Relaxed crystal structures

CuPtS2 (I41/amd), relaxed in r2SCAN+rVV10:
{"group": "I4_1/amd", "origin": 2, "cell": {"a": 4.937, "c": 10.104}, "sites": [["Cu", "4a", 0, 0.75, 0.125], ["Pt", "4b", 0, 0.25, 0.375], ["S", "8e", 0, 0.25, 0.1379]]}

CuPtS2 (P42/mmc), relaxed in r2SCAN+rVV10:
{"group": "P4_2/mmc", "cell": {"a": 3.479, "c": 11.783}, "sites": [["Pt", "2a", 0, 0, 0], ["Cu", "2f", 0.5, 0.5, 0.25], ["S", "4i", 0, 0.5, 0.1292]]}

CuPtS2 (C2/m), relaxed in r2SCAN+rVV10:
{"group": "C2/m", "cell": {"a": 11.544, "b": 3.578, "c": 7.42, "beta": 115}, "sites": [["Pt", "2a", 0, 0, 0], ["Pt", "2d", 0, 0.5, 0.5], ["S", "4i", 0.0748, 0, 0.3678], ["S", "4i", 0.6457, 0, 0.0361], ["Cu", "4i", 0.1486, 0, 0.7765]]}

CuPtS2 (P2/m), relaxed in r2SCAN+rVV10:
{"group": "P2/m", "cell": {"a": 6.653, "b": 3.457, "c": 7.012, "beta": 117.68}, "sites": [["Pt", "1a", 0, 0, 0], ["Pt", "1f", 0, 0.5, 0.5], ["S", "2m", 0.1593, 0, 0.7571], ["S", "2n", 0.2568, 0.5, 0.2069], ["Cu", "2n", 0.4254, 0.5, 0.8031]]}

CuPtS2 (P42/m), relaxed in r2SCAN+rVV10:
{"group": "P4_2/m", "cell": {"a": 6.379, "c": 6.574}, "sites": [["Cu", "2e", 0, 0, 0.25], ["Cu", "2c", 0, 0.5, 0], ["Pt", "4j", 0.4669, 0.2623, 0], ["S", "8k", 0.1921, 0.3103, 0.2284]]}

CuPtS2 (P-4m2), relaxed in r2SCAN+rVV10:
{"group": "P-4m2", "cell": {"a": 3.513, "c": 11.514}, "sites": [["S", "1a", 0, 0, 0], ["S", "1c", 0.5, 0.5, 0.5], ["S", "2e", 0, 0, 0.2632], ["Pt", "2g", 0, 0.5, 0.8686], ["Cu", "2g", 0, 0.5, 0.3828]]}

CuPtS2 (Pnnm), relaxed in r2SCAN+rVV10:
{"group": "Pnnm", "cell": {"a": 6.725, "b": 11.796, "c": 3.509}, "sites": [["Pt", "2a", 0, 0, 0], ["Pt", "2c", 0, 0.5, 0], ["S", "4g", 0.3151, 0.0732, 0], ["S", "4g", 0.8923, 0.1854, 0], ["Cu", "4g", 0.1936, 0.2725, 0]]}

CuPtS2 (P2/m), relaxed in r2SCAN+rVV10:
{"group": "P2/m", "cell": {"a": 6.245, "b": 3.531, "c": 7.272, "beta": 119.41}, "sites": [["Pt", "1a", 0, 0, 0], ["Pt", "1f", 0, 0.5, 0.5], ["S", "2m", 0.1405, 0, 0.742], ["S", "2n", 0.2871, 0.5, 0.1634], ["Cu", "1e", 0.5, 0.5, 0], ["Cu", "1h", 0.5, 0.5, 0.5]]}

CuPtS2 (P6222), relaxed in r2SCAN+rVV10:
{"group": "P6_222", "cell": {"a": 3.576, "c": 17.868}, "sites": [["Pt", "3a", 0, 0, 0], ["Cu", "3d", 0.5, 0, 0.5], ["S", "6f", 0.5, 0, 0.085]]}

CuPtS2 (Pmmm), relaxed in r2SCAN+rVV10:
{"group": "Pmmm", "cell": {"a": 3.416, "b": 3.48, "c": 6.119}, "sites": [["Pt", "1e", 0, 0.5, 0], ["Cu", "1d", 0.5, 0, 0.5], ["S", "2q", 0, 0, 0.2508]]}

CuPtS2 (P-4m2), relaxed in r2SCAN+rVV10:
{"group": "P-4m2", "cell": {"a": 3.504, "c": 115.389}, "sites": [["S", "1a", 0, 0, 0], ["S", "1d", 0, 0, 0.5], ["S", "2e", 0, 0, 0.0263], ["S", "2e", 0, 0, 0.0526], ["S", "2e", 0, 0, 0.079], ["S", "2e", 0, 0, 0.1053], ["S", "2e", 0, 0, 0.1316], ["S", "2e", 0, 0, 0.1579], ["S", "2e", 0, 0, 0.1842], ["S", "2e", 0, 0, 0.2106], ["S", "2e", 0, 0, 0.2369], ["S", "2e", 0, 0, 0.2632], ["S", "2f", 0.5, 0.5, 0.2871], ["S", "2e", 0, 0, 0.3107], ["S", "2f", 0.5, 0.5, 0.3344], ["S", "2e", 0, 0, 0.3581], ["S", "2f", 0.5, 0.5, 0.3817], ["S", "2e", 0, 0, 0.4054], ["S", "2f", 0.5, 0.5, 0.429], ["S", "2e", 0, 0, 0.4527], ["S", "2f", 0.5, 0.5, 0.4763], ["Pt", "2g", 0, 0.5, 0.9868], ["Pt", "2g", 0, 0.5, 0.0395], ["Pt", "2g", 0, 0.5, 0.9342], ["Pt", "2g", 0, 0.5, 0.0921], ["Pt", "2g", 0, 0.5, 0.8816], ["Pt", "2g", 0, 0.5, 0.1448], ["Pt", "2g", 0, 0.5, 0.8289], ["Pt", "2g", 0, 0.5, 0.1974], ["Pt", "2g", 0, 0.5, 0.7763], ["Pt", "2g", 0, 0.5, 0.25], ["Cu", "2g", 0, 0.5, 0.7247], ["Cu", "2g", 0, 0.5, 0.2989], ["Cu", "2g", 0, 0.5, 0.6774], ["Cu", "2g", 0, 0.5, 0.3462], ["Cu", "2g", 0, 0.5, 0.6301], ["Cu", "2g", 0, 0.5, 0.3936], ["Cu", "2g", 0, 0.5, 0.5828], ["Cu", "2g", 0, 0.5, 0.4409], ["Cu", "2g", 0, 0.5, 0.5355], ["Cu", "2g", 0, 0.5, 0.4882]]}

CuPtS2 (P21), relaxed in r2SCAN+rVV10:
{"group": "P2_1", "cell": {"a": 6.186, "b": 7.093, "c": 6.851, "beta": 112.68}, "sites": [["Cu", "2a", 0.0031, 0, 0.0047], ["Cu", "2a", 0.4725, 0.6079, 0.4973], ["Pt", "2a", 0.0031, 0.6153, 0.4996], ["Pt", "2a", 0.4999, 0.8606, 0], ["S", "2a", 0.105, 0.8671, 0.7401], ["S", "2a", 0.1059, 0.3667, 0.739], ["S", "2a", 0.3649, 0.6082, 0.1602], ["S", "2a", 0.3705, 0.1085, 0.1638]]}

CuPtS2 (P-4m2), relaxed in r2SCAN+rVV10:
{"group": "P-4m2", "cell": {"a": 3.5, "c": 34.708}, "sites": [["Cu", "2g", 0, 0.5, 0.3029], ["Cu", "2g", 0, 0.5, 0.4606], ["Cu", "2g", 0, 0.5, 0.6183], ["Pt", "2g", 0, 0.5, 0.1314], ["Pt", "2g", 0, 0.5, 0.7812], ["Pt", "2g", 0, 0.5, 0.9562], ["S", "1a", 0, 0, 0], ["S", "1c", 0.5, 0.5, 0.5], ["S", "2e", 0, 0, 0.0876], ["S", "2e", 0, 0, 0.1753], ["S", "2e", 0, 0, 0.2627], ["S", "2e", 0, 0, 0.4211], ["S", "2f", 0.5, 0.5, 0.3423]]}
